Relaxed surfaces of SnTe (Fm-3m)

Miller indices refer to the conventional cell with roughly a = 6.3 Å. A slab's termination, or an adsorbate's site, needn't be the most stable one. Unless it was free, the lattice is the bulk crystal's, which may come from another functional.

A (310) slab (30 Sn and 30 Te atoms), relaxed in r2SCAN+rVV10:
60
Lattice="6.3282 0 0 0 20.0115 0 0 0 29.2886" pbc="T T F"
Te 3.164 19.959 7.196
Sn 0 0.06 7.405
Te 0 2.901 8.126
Sn 3.164 2.731 8.215
Te 0 12.922 8.236
Sn 3.164 13.054 8.425
Te 3.164 5.988 9.142
Te 3.164 15.89 9.13
Sn 0 15.697 9.203
Sn 0 5.979 9.3
Sn 3.164 19.04 10
Te 0 8.978 10.134
Te 0 19.006 10.143
Sn 3.164 8.805 10.222
Sn 0 1.964 11.068
Te 3.164 1.984 11.114
Sn 0 11.963 11.073
Te 3.164 12.017 11.195
Sn 3.164 5.055 12.016
Te 0 5.017 12.079
Te 0 15.026 12.121
Sn 3.164 15.051 12.102
Sn 0 8.135 12.998
Te 3.164 8.048 13.075
Sn 0 18.005 13.249
Te 3.164 18.029 13.164
Te 0 1.011 14.142
Sn 3.164 1.02 14.161
Te 0 11.007 14.192
Sn 3.164 11.052 14.173
Sn 0 3.956 15.116
Te 3.164 4.002 15.096
Sn 0 13.989 15.128
Te 3.164 13.997 15.146
Sn 3.164 17.015 16.04
Te 0 16.991 16.124
Te 0 6.961 16.213
Sn 3.164 6.873 16.29
Te 3.164 9.992 17.21
Sn 0 19.969 17.187
Te 3.164 19.994 17.168
Sn 0 9.954 17.273
Te 0 2.992 18.093
Sn 3.164 3.046 18.216
Te 0 13.025 18.175
Sn 3.164 13.044 18.221
Sn 0 6.204 19.066
Te 3.164 16.014 19.146
Te 3.164 6.031 19.155
Sn 0 15.98 19.288
Sn 3.164 9.03 19.988
Te 0 9.021 20.147
Sn 3.164 19.323 20.086
Te 0 19.13 20.159
Sn 0 1.954 20.864
Te 3.164 2.086 21.053
Sn 0 12.278 21.074
Te 3.164 12.107 21.163
Sn 3.164 14.948 21.883
Te 0 15.061 22.093

A (531) slab (30 Sn and 30 Te atoms), relaxed in r2SCAN+rVV10:
60
Lattice="7.7504 0 0 2.5835 15.284 0 0 0 30.3249" pbc="T T F"
Te 2.731 10.038 7.19
Sn 8.069 11.615 7.799
Sn 6.412 4.156 7.976
Te 4.028 5.824 8.183
Te 5.208 13.551 8.212
Sn 1.532 7.872 8.747
Sn 2.778 15.14 8.896
Te 6.604 9.442 9.196
Te 5.158 1.803 9.251
Sn 4.041 11.186 9.58
Sn 2.725 3.585 9.775
Te 9.108 12.91 10.303
Te 7.713 5.234 10.397
Sn 6.408 14.526 10.73
Sn 5.158 6.894 10.792
Te 1.262 1.023 11.388
Te 2.587 8.726 11.392
Sn 6.448 2.793 11.823
Sn 7.729 10.353 11.918
Te 3.814 4.565 12.371
Te 5.207 12.243 12.522
Sn 1.331 6.394 13.055
Sn 2.656 13.991 13.128
Te 6.45 8.092 13.541
Te 5.179 0.431 13.594
Sn 3.904 9.868 14.146
Sn 2.614 2.175 14.203
Te 7.736 3.928 14.613
Te 9.043 11.561 14.638
Sn 6.454 13.336 15.055
Sn 5.172 5.66 15.27
Te 2.583 7.435 15.687
Te 3.89 15.068 15.712
Sn 6.428 1.537 16.122
Sn 7.722 9.128 16.179
Te 3.863 3.281 16.731
Te 5.176 10.904 16.784
Sn 1.219 5.005 17.197
Sn 2.544 12.602 17.27
Te 6.418 6.753 17.803
Te 7.811 14.431 17.954
Sn 3.896 8.643 18.406
Sn 2.594 0.919 18.501
Te 7.78 2.689 18.937
Te 9.038 10.27 18.933
Sn 6.468 12.101 19.533
Sn 5.218 4.47 19.595
Te 3.912 13.762 19.928
Te 2.517 6.086 20.022
Sn 6.317 0.127 20.549
Sn 7.585 7.81 20.745
Te 3.884 1.909 21.074
Te 5.022 9.554 21.129
Sn 1.097 3.856 21.429
Sn 2.343 11.124 21.578
Te 6.417 5.445 22.113
Te 7.598 13.171 22.142
Sn 5.214 14.84 22.349
Sn 3.556 7.381 22.526
Te 8.895 8.958 23.135

A (511) slab (26 Sn and 26 Te atoms), relaxed in r2SCAN+rVV10:
52
Lattice="8.9494 0 0 -2.2374 11.6256 0 0 0 30.1122" pbc="T T F"
Sn 0.027 0.145 7.444
Te 2.213 2.038 7.811
Te 6.752 2.034 7.783
Sn 0.03 4.001 8.432
Sn 4.516 4.341 8.587
Te 2.262 6.42 8.991
Te 6.704 6.423 8.991
Sn 4.492 8.42 9.673
Sn 0.067 8.519 9.687
Te 2.234 10.743 10.158
Te 6.722 10.756 10.233
Sn 2.302 1.185 10.737
Sn 6.684 1.222 10.668
Te 0.001 3.437 11.38
Te 4.479 3.44 11.393
Sn 2.232 5.601 11.927
Sn 6.75 5.588 11.92
Te -0.002 7.787 12.559
Te 4.486 7.788 12.576
Sn 2.251 9.981 13.109
Sn 6.732 9.981 13.35
Te 2.244 0.461 13.875
Te 6.712 0.466 13.851
Sn 0.021 2.592 14.433
Sn 4.465 2.62 14.489
Te 2.237 4.736 15.056
Te 6.712 4.736 15.056
Sn 0.01 6.853 15.623
Sn 4.453 6.881 15.68
Te 2.231 9.012 16.237
Te 6.712 9.007 16.261
Sn 4.455 11.117 16.762
Sn -0.014 11.118 17.003
Te -0.011 1.685 17.537
Te 4.477 1.686 17.553
Sn 2.243 3.871 18.185
Sn 6.674 3.884 18.192
Te -0.004 6.033 18.72
Te 4.474 6.035 18.732
Sn 2.173 8.287 19.375
Sn 6.74 8.251 19.444
Te 4.465 10.342 19.88
Te 0.003 10.355 19.954
Sn 4.408 0.954 20.425
Sn -0.017 1.053 20.439
Te 2.213 3.052 21.121
Te 6.72 3.05 21.121
Sn -0.041 5.131 21.526
Sn 4.445 5.472 21.68
Te 2.262 7.435 22.302
Te 6.673 7.439 22.329
Sn 4.448 9.328 22.668

A (310) slab (15 Sn and 15 Te atoms), relaxed in r2SCAN+rVV10:
30
Lattice="6.3282 0 0 0 10.0057 0 0 0 28.288" pbc="T T F"
Te 3.164 9.938 7.238
Sn 0 0.058 7.409
Te 0 2.883 8.132
Sn 3.164 2.7 8.232
Te 3.164 6.012 9.126
Sn 0 5.983 9.263
Sn 3.164 8.882 10.054
Te 0 8.984 10.181
Te 3.164 2.028 11.129
Sn 0 2.06 11.086
Sn 3.164 5.086 12.015
Te 0 5.053 12.064
Te 3.164 8.022 13.201
Sn 0 8.076 13.19
Te 0 1.001 14.144
Sn 3.164 1.001 14.144
Sn 0 3.931 15.098
Te 3.164 3.985 15.087
Te 0 6.954 16.224
Sn 3.164 6.92 16.273
Sn 0 9.947 17.202
Te 3.164 9.979 17.159
Te 0 3.023 18.107
Sn 3.164 3.125 18.234
Sn 0 6.024 19.025
Te 3.164 5.995 19.162
Sn 3.164 9.306 20.056
Te 0 9.124 20.156
Sn 0 1.943 20.879
Te 3.164 2.069 21.05
